Relaxed point defects in TaS2Cl2 (C2/m)

Each is one defect in a periodic cell, named by the atoms that it adds and removes. Nearby atoms may have rearranged, and its site needn't be the most stable one. Unless it was free, the lattice is the bulk crystal's, which may come from another functional.

One Ta vacancy (Cl20S20Ta9, charge -1), relaxed in r2SCAN+rVV10:
49
Lattice="-8.5789 0 6.1872 -6.9671 -5.5424 -6.2715 6.9671 -5.5424 6.2715" pbc="T T T"
S -6.83 -5.58 -4.427
S -9.434 -5.511 -2.106
S -3.4 -5.521 -2.032
Cl -4.32 -8.809 -1.442
Cl -4.219 -2.259 -1.393
S -11.113 -5.503 -0.991
S -5.008 -5.548 -0.818
Ta -9.323 -6.946 -0.078
Ta -9.291 -4.106 -0.059
Ta -3.13 -7.015 -0.002
Ta -3.165 -4.135 0.023
S -13.892 -5.484 0.507
S -7.493 -5.548 0.84
S -1.359 -5.586 0.92
Cl -8.227 -8.771 1.377
Cl -5.2 -7.83 1.394
Cl 1.298 -7.745 1.44
Cl 1.165 -3.31 1.402
Cl -8.134 -2.322 1.409
Cl -2.19 -8.691 1.481
Cl -5.047 -3.18 1.454
Cl -1.926 -2.381 1.459
S -9.163 -5.554 1.971
S -3.036 -5.55 2.042
S -5.537 -5.542 4.142
S 0.585 -5.547 4.214
Cl -6.372 -8.679 4.694
Cl -9.868 -7.746 4.741
Cl -3.528 -3.178 4.73
Cl -6.65 -2.386 4.719
Cl -0.349 -8.774 4.811
Cl -3.368 -7.823 4.799
Cl -9.742 -3.323 4.776
Cl -0.44 -2.32 4.774
S -7.214 -5.583 5.264
S -1.083 -5.547 5.349
S 5.289 -5.522 5.623
Ta -5.442 -7.009 6.187
Ta -5.41 -4.132 6.163
Ta 0.716 -4.106 6.249
Ta -8.581 -1.607 6.177
Ta 0.749 -6.946 6.261
S -3.567 -5.54 7.008
S 2.534 -5.501 7.184
Cl -4.252 -8.805 7.634
Cl -4.361 -2.254 7.575
S -5.179 -5.521 8.218
S 0.853 -5.52 8.294
S -1.748 -5.586 10.582

One Ta vacancy (Cl20S20Ta9, charge -3), loosely relaxed in r2SCAN+rVV10:
49
Lattice="-8.5789 0 6.1872 -6.9671 -5.5424 -6.2715 6.9671 -5.5424 6.2715" pbc="T T T"
S -6.651 -5.874 -4.078
S -9.473 -5.526 -2.107
S -3.397 -5.519 -2.015
Cl -4.297 -8.784 -1.428
Cl -4.244 -2.286 -1.417
S -11.155 -5.521 -0.968
S -4.976 -5.549 -0.776
Ta -9.349 -6.951 -0.068
Ta -9.322 -4.115 -0.075
Ta -3.076 -6.98 0.031
Ta -3.107 -4.144 0.038
Ta -0.001 -1.393 0.001
S -13.955 -5.369 0.596
S -7.517 -5.545 0.841
S -1.325 -5.559 1.006
Cl -8.206 -8.783 1.383
Cl -5.16 -7.858 1.415
Cl 1.251 -7.682 1.405
Cl 1.185 -3.356 1.36
Cl -8.137 -2.319 1.367
Cl -2.116 -8.665 1.524
Cl -5.044 -3.177 1.451
Cl -1.935 -2.352 1.467
S -9.188 -5.538 1.971
S -3.026 -5.544 2.083
S -5.552 -5.536 4.098
S 0.614 -5.534 4.208
Cl -6.458 -8.663 4.656
Cl -3.534 -3.173 4.729
Cl -6.643 -2.352 4.72
Cl -0.369 -8.783 4.794
Cl -3.416 -7.857 4.765
Cl -9.824 -7.685 4.78
Cl -9.76 -3.353 4.826
Cl -0.441 -2.322 4.81
S -7.251 -5.557 5.177
S -1.059 -5.544 5.336
S 5.374 -5.374 5.588
Ta -5.501 -6.978 6.15
Ta -5.468 -4.144 6.146
Ta 0.771 -6.952 6.246
Ta 0.746 -4.115 6.255
S -3.597 -5.55 6.952
S 2.576 -5.523 7.149
Cl -4.279 -8.785 7.609
Cl -4.331 -2.287 7.598
S -5.171 -5.522 8.198
S 0.893 -5.534 8.286
S -1.921 -5.87 10.265

One Ta vacancy (Cl20S20Ta9, charge -5), loosely relaxed in r2SCAN+rVV10:
49
Lattice="-8.5789 0 6.1872 -6.9671 -5.5424 -6.2715 6.9671 -5.5424 6.2715" pbc="T T T"
S -6.623 -5.886 -4.068
S -9.531 -5.515 -2.115
S -3.398 -5.526 -1.983
Cl -4.295 -8.686 -1.454
Cl -4.221 -2.369 -1.425
S -11.181 -5.507 -0.925
S -5.012 -5.52 -0.789
Ta -9.346 -6.938 -0.078
Ta -9.308 -4.112 -0.079
Ta -3.137 -6.98 0.043
Ta -3.146 -4.139 0.059
S -13.976 -5.341 0.573
S -7.483 -5.545 0.783
S -1.367 -5.576 1.045
Cl 1.172 -3.316 1.341
Cl -8.213 -8.669 1.383
Cl -5.204 -7.856 1.364
Cl 1.303 -7.777 1.395
Cl -5.063 -3.141 1.424
Cl -8.126 -2.415 1.372
Cl -2.167 -8.698 1.508
Cl -1.943 -2.349 1.468
S -9.121 -5.536 1.961
S -3.079 -5.544 2.106
S 0.887 -5.53 4.15
S -5.431 -5.545 4.163
Cl -0.415 -8.787 4.723
Cl -6.397 -8.659 4.663
Cl -3.536 -3.113 4.733
Cl -0.497 -2.295 4.726
Cl -3.404 -7.887 4.784
Cl -9.817 -7.638 4.795
Cl -6.609 -2.374 4.752
Cl -9.74 -3.403 4.855
S -7.141 -5.573 5.235
S -1.404 -5.527 5.523
S 5.352 -5.461 5.549
Ta 0.661 -6.877 6.119
Ta 0.631 -4.158 6.126
Ta -5.375 -6.96 6.237
Ta -5.347 -4.182 6.226
Ta -8.544 -1.428 6.188
S -3.338 -5.53 6.968
S 2.473 -5.506 7.093
Cl -4.308 -2.253 7.642
Cl -4.22 -8.803 7.671
S -5.306 -5.506 8.232
S 0.77 -5.521 8.207
S -1.882 -5.925 10.269

One Ta vacancy (Cl20S20Ta9, charge -2, atomic moments summing to 0.7 μB), loosely relaxed in r2SCAN+rVV10:
49
Lattice="-8.5789 0 6.1872 -6.9671 -5.5424 -6.2715 6.9671 -5.5424 6.2715" pbc="T T T"
S -6.769 -5.714 -4.251
S -9.457 -5.515 -2.103
S -3.403 -5.523 -2.027
Cl -4.322 -8.795 -1.445
Cl -4.25 -2.282 -1.413
S -11.132 -5.504 -0.977
S -5.001 -5.543 -0.805
Ta -9.334 -6.942 -0.069
Ta -9.303 -4.109 -0.061
Ta -3.112 -6.997 0.009
Ta -3.145 -4.143 0.026
Ta -0.002 -1.515 -0.002
S -13.889 -5.475 0.583
S -7.499 -5.545 0.841
S -1.349 -5.577 0.956
Cl -8.212 -8.774 1.375
Cl -5.189 -7.836 1.397
Cl 1.283 -7.715 1.424
Cl 1.162 -3.336 1.378
Cl -5.049 -3.176 1.449
Cl -8.134 -2.317 1.395
Cl -2.163 -8.68 1.503
Cl -1.936 -2.362 1.455
S -9.167 -5.545 1.976
S -3.035 -5.545 2.059
S -5.535 -5.533 4.122
S 0.59 -5.542 4.208
Cl -6.398 -8.669 4.665
Cl -3.526 -3.17 4.733
Cl -6.643 -2.358 4.728
Cl -0.363 -8.777 4.808
Cl -3.379 -7.829 4.789
Cl -9.855 -7.72 4.752
Cl -9.737 -3.34 4.802
Cl -0.441 -2.316 4.788
S -7.222 -5.572 5.222
S -1.077 -5.544 5.344
S 5.283 -5.516 5.577
Ta -5.459 -6.991 6.17
Ta -5.429 -4.138 6.157
Ta 0.728 -4.11 6.247
Ta 0.757 -6.945 6.252
S -3.573 -5.537 6.99
S 2.553 -5.507 7.166
Cl -4.254 -8.791 7.63
Cl -4.329 -2.277 7.595
S -5.173 -5.522 8.209
S 0.875 -5.524 8.286
S -1.808 -5.691 10.437

One S vacancy (Cl20S19Ta10, charge +2, atomic moments summing to 1.5 μB), loosely relaxed in r2SCAN+rVV10:
49
Lattice="-8.5789 0 6.1872 -6.9671 -5.5424 -6.2715 6.9671 -5.5424 6.2715" pbc="T T T"
S -6.069 -5.541 -4.842
S -9.439 -5.54 -2.065
S -3.317 -5.54 -2.046
Cl -4.256 -8.77 -1.453
Cl -4.258 -2.315 -1.454
S -11.116 -5.542 -0.925
S -4.947 -5.542 -0.859
Ta -9.32 -7.01 -0.057
Ta -9.32 -4.076 -0.055
Ta -3.106 -6.959 -0.018
Ta -3.105 -4.126 -0.016
S -7.515 -5.541 0.819
S -1.272 -5.543 0.858
Cl -8.145 -8.758 1.399
Cl -1.855 -8.831 1.392
Cl -5.009 -7.879 1.427
Cl 1.163 -7.816 1.362
Cl 1.163 -3.268 1.365
Cl -5.01 -3.207 1.427
Cl -8.146 -2.325 1.398
Cl -1.855 -2.255 1.394
S -9.191 -5.546 1.954
S -2.923 -5.545 2.022
S -5.544 -5.539 4.137
S 0.622 -5.539 4.232
Cl -9.754 -7.799 4.69
Cl -9.755 -3.285 4.691
Cl -6.588 -8.861 4.799
Cl -0.395 -8.767 4.801
Cl -3.497 -7.859 4.773
Cl -3.498 -3.225 4.774
Cl -0.396 -2.323 4.8
Cl -6.589 -2.224 4.8
S -7.238 -5.541 5.234
S -1.039 -5.543 5.384
S 5.205 -5.542 5.354
Ta -8.562 -9.551 6.091
Ta -8.564 -1.533 6.093
Ta -5.43 -6.955 6.182
Ta 0.776 -7.002 6.245
Ta -5.431 -4.128 6.185
Ta 0.776 -4.082 6.247
S -3.624 -5.543 7.106
S 2.583 -5.543 7.114
Cl -4.324 -8.792 7.62
Cl -4.326 -2.29 7.62
S -5.31 -5.544 8.22
S 0.917 -5.545 8.26
S -1.703 -5.544 10.408

One S vacancy (Cl20S19Ta10, charge +4), loosely relaxed in r2SCAN+rVV10:
49
Lattice="-8.5789 0 6.1872 -6.9671 -5.5424 -6.2715 6.9671 -5.5424 6.2715" pbc="T T T"
S -6.06 -5.543 -4.905
S -9.429 -5.541 -2.047
S -3.295 -5.544 -2.039
Cl -4.247 -8.772 -1.452
Cl -4.252 -2.314 -1.455
S -11.11 -5.542 -0.899
S -4.942 -5.54 -0.864
Ta -9.329 -7.054 -0.061
Ta -9.33 -4.033 -0.06
Ta -3.117 -6.99 -0.028
Ta -3.121 -4.096 -0.024
S -7.539 -5.54 0.779
S -1.288 -5.546 0.809
Cl -1.856 -8.799 1.406
Cl -8.155 -8.744 1.406
Cl -5.023 -7.872 1.426
Cl 1.148 -7.805 1.365
Cl 1.149 -3.276 1.369
Cl -5.028 -3.216 1.43
Cl -8.159 -2.334 1.402
Cl -1.858 -2.292 1.408
S -9.212 -5.546 1.926
S -2.931 -5.543 1.991
S -5.525 -5.539 4.143
S 0.636 -5.539 4.265
Cl -9.753 -7.828 4.67
Cl -9.758 -3.255 4.675
Cl -6.586 -8.842 4.795
Cl -0.384 -8.759 4.801
Cl -3.484 -7.858 4.76
Cl -3.485 -3.225 4.763
Cl -0.385 -2.331 4.8
Cl -6.59 -2.242 4.799
S -7.221 -5.54 5.245
S -1.025 -5.543 5.427
S 5.233 -5.541 5.444
Ta -8.556 -9.473 6.105
Ta -8.56 -1.612 6.107
Ta -5.416 -6.974 6.177
Ta -5.416 -4.11 6.181
Ta 0.775 -7.047 6.252
Ta 0.775 -4.036 6.254
S -3.618 -5.544 7.093
S 2.564 -5.544 7.095
Cl -4.336 -8.783 7.621
Cl -4.337 -2.3 7.619
S -5.311 -5.543 8.205
S 0.892 -5.544 8.244
S -1.684 -5.544 10.466

One S vacancy (Cl20S19Ta10, charge -2), loosely relaxed in r2SCAN+rVV10:
49
Lattice="-8.5789 0 6.1872 -6.9671 -5.5424 -6.2715 6.9671 -5.5424 6.2715" pbc="T T T"
S -6.193 -5.545 -4.822
S -9.469 -5.538 -2.079
S -3.418 -5.541 -2.008
Cl -4.317 -2.417 -1.45
Cl -4.317 -8.667 -1.449
S -11.145 -5.541 -0.958
S -4.998 -5.541 -0.764
Ta -9.324 -6.96 -0.041
Ta -3.123 -6.957 0.013
Ta -9.324 -4.124 -0.039
Ta -3.122 -4.128 0.014
S -1.269 -5.543 0.843
S -7.514 -5.543 0.885
Cl -8.174 -8.723 1.416
Cl -1.887 -8.731 1.441
Cl 1.147 -7.825 1.385
Cl 1.147 -3.264 1.388
Cl -8.171 -2.363 1.416
Cl -1.887 -2.354 1.441
Cl -4.986 -7.874 1.505
Cl -4.986 -3.212 1.504
S -9.198 -5.545 1.993
S -2.88 -5.544 2.053
S -5.602 -5.54 4.172
S 0.691 -5.539 4.268
Cl -9.847 -7.778 4.664
Cl -9.846 -3.306 4.664
Cl -6.64 -8.797 4.818
Cl -0.429 -8.766 4.843
Cl -3.538 -7.847 4.805
Cl -3.538 -3.236 4.805
Cl -6.634 -2.284 4.824
Cl -0.429 -2.319 4.841
S -7.299 -5.54 5.257
S -0.98 -5.541 5.406
S 4.749 -5.541 5.52
Ta -8.75 -9.718 6.01
Ta -8.753 -1.366 6.011
Ta -5.507 -6.963 6.215
Ta -5.506 -4.122 6.218
Ta 0.856 -6.916 6.337
Ta 0.857 -4.169 6.338
S 2.908 -5.543 6.981
S -3.672 -5.545 7.118
Cl -4.358 -8.823 7.628
Cl -4.356 -2.263 7.629
S -5.34 -5.546 8.248
S 0.797 -5.543 8.313
S -1.602 -5.543 10.338

One S vacancy (Cl20S19Ta10, charge -4), loosely relaxed in r2SCAN+rVV10:
49
Lattice="-8.5789 0 6.1872 -6.9671 -5.5424 -6.2715 6.9671 -5.5424 6.2715" pbc="T T T"
S -6.178 -5.544 -4.819
S -9.464 -5.54 -2.077
S -3.283 -5.54 -1.954
Cl -4.299 -8.648 -1.412
Cl -4.298 -2.436 -1.414
S -11.154 -5.541 -0.978
S -4.878 -5.541 -0.721
Ta -9.344 -6.959 -0.04
Ta -9.344 -4.126 -0.038
Ta -2.993 -6.912 0.102
Ta -2.992 -4.172 0.102
S -0.912 -5.543 0.69
S -7.525 -5.544 0.903
Cl -8.201 -8.74 1.4
Cl 1.159 -7.951 1.379
Cl 1.158 -3.135 1.385
Cl -8.198 -2.347 1.4
Cl -1.843 -8.755 1.496
Cl -4.993 -7.934 1.513
Cl -4.998 -3.153 1.511
Cl -1.845 -2.33 1.496
S -9.216 -5.546 2
S -3.053 -5.543 2.084
S -5.482 -5.54 4.148
S 0.718 -5.537 4.26
Cl -9.85 -7.886 4.642
Cl -9.848 -3.199 4.642
Cl -6.677 -8.804 4.754
Cl -3.515 -7.89 4.803
Cl -3.519 -3.192 4.802
Cl -6.674 -2.277 4.76
Cl -0.406 -8.79 4.857
Cl -0.406 -2.295 4.855
S -7.677 -5.541 5.433
S -0.96 -5.541 5.388
S 4.75 -5.542 5.541
Ta -8.739 -9.714 6.017
Ta -8.741 -1.371 6.019
Ta -5.63 -6.913 6.124
Ta -5.631 -4.172 6.127
Ta 0.882 -6.917 6.334
Ta 0.882 -4.166 6.335
S 2.923 -5.543 6.992
S -3.795 -5.544 7.089
Cl -4.375 -8.827 7.592
Cl -4.373 -2.259 7.593
S -5.484 -5.547 8.198
S 0.785 -5.543 8.306
S -1.635 -5.544 10.34

One S vacancy (Cl20S19Ta10, charge +1, atomic moments summing to 0.7 μB), loosely relaxed in r2SCAN+rVV10:
49
Lattice="-8.5789 0 6.1872 -6.9671 -5.5424 -6.2715 6.9671 -5.5424 6.2715" pbc="T T T"
S -6.041 -5.542 -4.825
S -9.46 -5.539 -2.082
S -3.316 -5.539 -2.047
Cl -4.262 -8.773 -1.462
Cl -4.262 -2.311 -1.463
S -11.126 -5.543 -0.939
S -4.949 -5.542 -0.866
Ta -9.308 -6.965 -0.052
Ta -3.117 -6.964 -0.022
Ta -9.308 -4.12 -0.05
Ta -3.116 -4.12 -0.02
S -1.279 -5.542 0.846
S -7.491 -5.543 0.857
Cl -8.137 -8.769 1.401
Cl -1.84 -8.838 1.395
Cl -4.995 -7.88 1.424
Cl 1.168 -7.819 1.366
Cl 1.169 -3.265 1.367
Cl -4.993 -3.203 1.424
Cl -8.136 -2.317 1.4
Cl -1.839 -2.246 1.396
S -9.166 -5.545 1.983
S -2.924 -5.546 2.013
S -5.549 -5.538 4.15
S 0.599 -5.54 4.203
Cl -9.754 -7.805 4.696
Cl -9.754 -3.28 4.697
Cl -6.601 -8.861 4.797
Cl -0.406 -8.775 4.794
Cl -3.515 -7.863 4.776
Cl -3.514 -3.223 4.778
Cl -0.405 -2.311 4.794
Cl -6.601 -2.223 4.797
S -7.234 -5.543 5.255
S -1.061 -5.542 5.349
S 5.196 -5.543 5.346
Ta -8.56 -9.575 6.096
Ta -8.562 -1.509 6.095
Ta -5.421 -6.964 6.19
Ta 0.762 -6.967 6.235
Ta -5.421 -4.121 6.192
Ta 0.761 -4.118 6.238
S -3.62 -5.543 7.11
S 2.588 -5.542 7.119
Cl -4.326 -8.803 7.628
Cl -4.326 -2.281 7.627
S -5.304 -5.546 8.225
S 0.933 -5.546 8.266
S -1.719 -5.542 10.392

One S vacancy (Cl20S19Ta10, charge -1, atomic moments summing to 0.7 μB), loosely relaxed in r2SCAN+rVV10:
49
Lattice="-8.5789 0 6.1872 -6.9671 -5.5424 -6.2715 6.9671 -5.5424 6.2715" pbc="T T T"
S -6.168 -5.543 -4.9
S -9.486 -5.539 -2.064
S -3.412 -5.54 -2.025
Cl -4.311 -8.738 -1.428
Cl -4.311 -2.345 -1.429
S -11.16 -5.54 -0.935
S -5.01 -5.542 -0.804
Ta -9.336 -6.959 -0.028
Ta -3.143 -6.96 0.003
Ta -9.336 -4.125 -0.027
Ta -3.143 -4.125 0.004
S -1.299 -5.543 0.849
S -7.519 -5.544 0.887
Cl 1.122 -7.851 1.342
Cl 1.121 -3.236 1.347
Cl -8.171 -8.754 1.425
Cl -1.899 -8.73 1.411
Cl -1.9 -2.356 1.411
Cl -8.167 -2.331 1.426
Cl -5.023 -7.866 1.478
Cl -5.024 -3.219 1.478
S -9.196 -5.545 2.007
S -2.927 -5.544 2.037
S -5.577 -5.539 4.184
S 0.618 -5.54 4.266
Cl -9.831 -7.768 4.654
Cl -9.831 -3.318 4.655
Cl -0.434 -8.77 4.842
Cl -6.603 -8.737 4.769
Cl -3.521 -7.837 4.826
Cl -3.523 -3.245 4.826
Cl -6.603 -2.346 4.774
Cl -0.434 -2.315 4.839
S -7.279 -5.541 5.261
S -1.043 -5.541 5.413
S 4.906 -5.543 5.635
Ta -8.702 -9.656 5.944
Ta -8.706 -1.429 5.944
Ta -5.486 -6.956 6.223
Ta -5.487 -4.128 6.226
Ta 0.789 -6.945 6.314
Ta 0.789 -4.139 6.314
S -3.679 -5.543 7.188
S 2.678 -5.543 7.158
Cl -4.358 -8.816 7.646
Cl -4.358 -2.267 7.645
S -5.383 -5.547 8.27
S 0.897 -5.543 8.335
S -1.316 -5.543 10.343

One S vacancy (Cl20S19Ta10, charge -5, atomic moments summing to 0.6 μB), loosely relaxed in r2SCAN+rVV10:
49
Lattice="-8.5789 0 6.1872 -6.9671 -5.5424 -6.2715 6.9671 -5.5424 6.2715" pbc="T T T"
S -6.218 -5.544 -4.794
S -9.429 -5.54 -2.046
S -3.205 -5.541 -2.009
Cl -4.314 -8.664 -1.446
Cl -4.314 -2.42 -1.448
S -11.115 -5.541 -0.935
S -4.984 -5.541 -0.735
Ta -9.292 -6.94 0.005
Ta -3.042 -6.898 0.047
Ta -3.042 -4.186 0.046
Ta -9.292 -4.146 0.007
S -0.948 -5.543 0.676
S -7.385 -5.544 0.812
Cl -8.168 -8.743 1.426
Cl 1.152 -7.953 1.393
Cl 1.151 -3.134 1.397
Cl -8.164 -2.344 1.427
Cl -1.859 -8.751 1.471
Cl -4.985 -7.953 1.496
Cl -4.989 -3.132 1.495
Cl -1.861 -2.334 1.471
S -9.283 -5.546 2.031
S -3.094 -5.542 2.039
S -5.467 -5.54 4.171
S 0.684 -5.538 4.255
Cl -9.851 -7.911 4.636
Cl -9.851 -3.175 4.635
Cl -6.672 -8.811 4.774
Cl -0.415 -8.734 4.844
Cl -3.514 -7.892 4.83
Cl -3.517 -3.19 4.829
Cl -6.668 -2.27 4.781
Cl -0.414 -2.349 4.842
S -7.681 -5.541 5.449
S -0.977 -5.54 5.407
S 4.745 -5.542 5.529
Ta -8.748 -9.714 6.021
Ta -8.751 -1.372 6.022
Ta -5.622 -6.914 6.143
Ta -5.621 -4.171 6.145
Ta 0.876 -6.92 6.326
Ta 0.877 -4.162 6.326
S 2.924 -5.542 6.972
S -3.791 -5.544 7.114
Cl -4.368 -8.792 7.61
Cl -4.366 -2.295 7.611
S -5.486 -5.547 8.215
S 0.804 -5.542 8.3
S -1.625 -5.544 10.344

One Cl vacancy (Cl19S20Ta10, charge +1), relaxed in r2SCAN+rVV10:
49
Lattice="-8.5789 0 6.1872 -6.9671 -5.5424 -6.2715 6.9671 -5.5424 6.2715" pbc="T T T"
S -6.942 -5.635 -4.206
S -3.277 -5.571 -2.083
S -9.475 -5.539 -2.095
Cl -4.296 -8.791 -1.465
Cl -4.283 -2.329 -1.479
S -11.14 -5.508 -0.958
S -4.937 -5.562 -0.935
Ta -9.297 -4.107 -0.072
Ta -0.152 -9.77 0.02
Ta -3.118 -6.981 -0.043
Ta -9.321 -6.941 -0.048
Ta -3.106 -4.152 -0.048
Ta -0.027 -1.48 0.009
S -1.265 -5.579 0.819
S -13.822 -5.518 0.893
S -7.503 -5.528 0.854
Cl -8.144 -8.754 1.404
Cl -5.019 -7.862 1.407
Cl -5.03 -3.249 1.386
Cl -1.943 -2.384 1.411
Cl -8.146 -2.312 1.384
Cl -1.848 -8.732 1.457
Cl 1.192 -3.231 1.451
S -2.91 -5.564 1.99
S -9.18 -5.507 1.977
S -5.649 -5.435 4.097
S 0.581 -5.544 4.204
Cl -9.792 -7.941 4.725
Cl -3.441 -7.803 4.656
Cl -9.737 -3.274 4.725
Cl -0.395 -8.781 4.795
Cl -3.519 -3.215 4.783
Cl -6.639 -2.286 4.789
Cl -0.426 -2.309 4.812
Cl -6.718 -8.711 5.093
S 5.088 -5.651 5.337
S -7.218 -5.562 5.38
S -1.071 -5.547 5.36
Ta -5.222 -6.872 6.029
Ta 0.761 -6.964 6.24
Ta -5.433 -4.073 6.198
Ta 0.753 -4.124 6.241
S 2.584 -5.54 7.132
S -3.605 -5.462 7.189
Cl -4.321 -8.695 7.571
Cl -4.305 -2.264 7.641
S -5.392 -5.621 8.152
S 0.924 -5.543 8.279
S -1.787 -5.589 10.43

One Cl vacancy (Cl19S20Ta10, charge -1), loosely relaxed in r2SCAN+rVV10:
49
Lattice="-8.5789 0 6.1872 -6.9671 -5.5424 -6.2715 6.9671 -5.5424 6.2715" pbc="T T T"
S -6.966 -5.627 -4.213
S -3.264 -5.563 -2.084
S -9.554 -5.547 -2.068
Cl -4.287 -8.75 -1.478
Cl -4.276 -2.372 -1.488
S -4.941 -5.56 -0.961
S -11.177 -5.525 -0.87
Ta -9.316 -4.114 -0.053
Ta -0.129 -9.762 0.01
Ta -3.132 -6.977 -0.048
Ta -9.321 -6.944 -0.026
Ta -3.129 -4.143 -0.05
Ta -0.007 -1.479 0.009
S -1.279 -5.567 0.83
S -7.477 -5.523 0.82
S -13.821 -5.511 0.929
Cl -5.05 -3.238 1.349
Cl -8.107 -8.661 1.428
Cl -1.855 -8.74 1.438
Cl -5.021 -7.871 1.369
Cl -8.137 -2.386 1.397
Cl -1.969 -2.356 1.395
Cl 1.166 -3.198 1.459
S -2.932 -5.563 1.99
S -9.113 -5.512 1.999
S -5.456 -5.418 4.149
S 0.689 -5.549 4.182
Cl -3.484 -7.97 4.661
Cl -9.772 -7.919 4.729
Cl -9.721 -3.281 4.737
Cl -0.44 -8.793 4.751
Cl -3.537 -3.091 4.774
Cl -6.621 -2.298 4.835
Cl -0.459 -2.283 4.767
Cl -6.711 -8.7 5.149
S -7.099 -5.556 5.331
S 5.106 -5.645 5.309
S -1.399 -5.504 5.459
Ta 0.64 -6.912 6.16
Ta -5.126 -6.82 6.163
Ta 0.649 -4.161 6.159
Ta -5.332 -4.135 6.294
S -3.188 -5.479 6.898
S 2.483 -5.544 7.091
Cl -4.276 -8.721 7.66
Cl -4.247 -2.291 7.731
S -5.626 -5.713 8.165
S 0.811 -5.538 8.228
S -1.755 -5.585 10.424

One Cl vacancy (Cl19S20Ta10, charge -3), loosely relaxed in r2SCAN+rVV10:
49
Lattice="-8.5789 0 6.1872 -6.9671 -5.5424 -6.2715 6.9671 -5.5424 6.2715" pbc="T T T"
S -7.12 -5.646 -4.267
S -3.338 -5.571 -2.101
S -9.527 -5.537 -2.068
Cl -4.311 -8.694 -1.49
Cl -4.322 -2.451 -1.502
S -4.967 -5.579 -0.914
S -11.159 -5.515 -0.882
Ta -0.258 -9.85 -0.107
Ta -3.109 -6.983 -0.064
Ta -3.129 -4.158 -0.063
Ta -9.295 -4.106 -0.05
Ta -0.131 -1.447 -0.076
Ta -9.3 -6.94 -0.029
S -1.241 -5.562 0.75
S -7.465 -5.52 0.841
S -13.947 -5.504 0.918
Cl -8.099 -8.638 1.429
Cl -1.803 -8.609 1.441
Cl -4.96 -7.868 1.422
Cl -11.219 -7.813 1.442
Cl -5.016 -3.273 1.397
Cl 1.157 -3.166 1.431
Cl -1.955 -2.494 1.428
Cl -8.132 -2.395 1.398
S -2.855 -5.574 1.966
S -9.114 -5.512 2
S -5.453 -5.404 4.14
S 0.75 -5.553 4.238
Cl -9.821 -7.916 4.639
Cl -3.461 -7.966 4.658
Cl -9.801 -3.274 4.661
Cl -0.415 -8.79 4.794
Cl -3.523 -3.068 4.755
Cl -6.619 -2.344 4.836
Cl -0.43 -2.286 4.809
Cl -6.694 -8.635 5.244
S -7.109 -5.542 5.304
S -1.219 -5.507 5.414
S 4.674 -5.629 5.578
Ta -5.132 -6.8 6.161
Ta 0.763 -6.894 6.263
Ta 0.779 -4.191 6.259
Ta -5.354 -4.129 6.296
S -3.213 -5.454 6.838
S 2.837 -5.573 6.997
Cl -4.262 -8.723 7.658
S -5.74 -5.735 8.152
S 0.715 -5.534 8.263
S -1.588 -5.582 10.411

One Cl vacancy (Cl19S20Ta10, charge -2, atomic moments summing to 0.6 μB), loosely relaxed in r2SCAN+rVV10:
49
Lattice="-8.5789 0 6.1872 -6.9671 -5.5424 -6.2715 6.9671 -5.5424 6.2715" pbc="T T T"
S -7.116 -5.64 -4.275
S -3.338 -5.574 -2.096
S -9.496 -5.536 -2.08
Cl -4.305 -8.704 -1.489
Cl -4.315 -2.442 -1.5
S -4.96 -5.58 -0.899
S -11.146 -5.513 -0.92
Ta -0.259 -9.844 -0.115
Ta -3.099 -6.985 -0.061
Ta -3.115 -4.159 -0.061
Ta -9.293 -4.104 -0.058
Ta -0.136 -1.445 -0.082
Ta -9.303 -6.943 -0.037
S -1.236 -5.564 0.757
S -13.947 -5.5 0.902
S -7.479 -5.523 0.853
Cl -8.113 -8.672 1.416
Cl -1.801 -8.614 1.438
Cl -4.951 -7.869 1.443
Cl -5.002 -3.276 1.422
Cl 1.162 -3.17 1.447
Cl -1.946 -2.489 1.423
Cl -8.141 -2.367 1.39
S -2.851 -5.574 1.97
S -9.144 -5.511 1.989
S -5.587 -5.422 4.138
S 0.712 -5.556 4.234
Cl -9.82 -7.916 4.635
Cl -3.453 -7.896 4.668
Cl -9.8 -3.275 4.657
Cl -0.396 -8.78 4.815
Cl -3.528 -3.133 4.766
Cl -6.631 -2.334 4.823
Cl -0.417 -2.309 4.828
Cl -6.69 -8.655 5.181
S -7.194 -5.551 5.374
S -1.015 -5.534 5.372
S 4.684 -5.628 5.552
Ta -5.2 -6.825 6.118
Ta 0.837 -6.915 6.307
Ta 0.85 -4.183 6.302
Ta -5.423 -4.103 6.27
S -3.412 -5.427 6.917
S 2.911 -5.575 6.979
Cl -4.291 -8.709 7.624
Cl -4.282 -2.253 7.68
S -5.634 -5.689 8.184
S 0.755 -5.538 8.285
S -1.612 -5.585 10.401

One interstitial Ta atom (Cl20S20Ta11, charge +1), loosely relaxed in r2SCAN+rVV10:
51
Lattice="-8.5789 0 6.1872 -6.9671 -5.5424 -6.2715 6.9671 -5.5424 6.2715" pbc="T T T"
S -7.138 -5.562 -3.864
Ta -5.026 -6.54 -3.151
S -2.924 -5.551 -2.433
S -9.535 -5.556 -2.091
S -5.236 -5.554 -0.957
S -11.195 -5.556 -0.873
Ta -3.149 -6.95 -0.26
Ta -3.197 -4.136 -0.283
Ta -9.327 -6.947 -0.054
Ta -9.326 -4.141 -0.055
Ta 0.046 -1.409 0.228
Ta 0.096 -9.68 0.254
S -1.378 -5.521 0.669
S -13.413 -5.559 0.835
S -7.457 -5.555 0.761
Cl -5.016 -7.9 1.19
Cl -5.045 -3.239 1.231
Cl -8.111 -8.783 1.357
Cl -1.932 -8.644 1.437
Cl -1.979 -2.428 1.409
Cl -8.104 -2.317 1.376
Cl 1.224 -7.85 1.595
Cl 1.205 -3.182 1.717
S -3.074 -5.537 1.756
S -9.111 -5.556 1.983
S 0.474 -5.572 4.111
S -5.703 -5.544 4.26
Cl 2.652 -3.175 4.523
Cl 2.639 -7.846 4.649
Cl -0.488 -8.748 4.736
Cl -9.705 -7.968 4.749
Cl -9.753 -3.099 4.721
Cl -0.477 -2.407 4.68
Cl -3.579 -7.859 4.784
Cl -3.577 -3.242 4.814
Cl -6.638 -8.78 4.927
Cl -6.67 -2.364 4.965
S -1.156 -5.574 5.299
S -7.29 -5.551 5.508
S 5.242 -5.519 5.575
Ta 0.704 -6.984 6.144
Ta 0.672 -4.159 6.149
Ta -5.422 -6.985 6.288
Ta -5.396 -4.161 6.29
S 2.571 -5.548 6.924
S -3.565 -5.574 7.138
Cl -4.231 -8.751 7.696
Cl -4.249 -2.405 7.762
S 0.984 -5.548 8.173
S -5.196 -5.581 8.325
S -1.643 -5.536 10.672
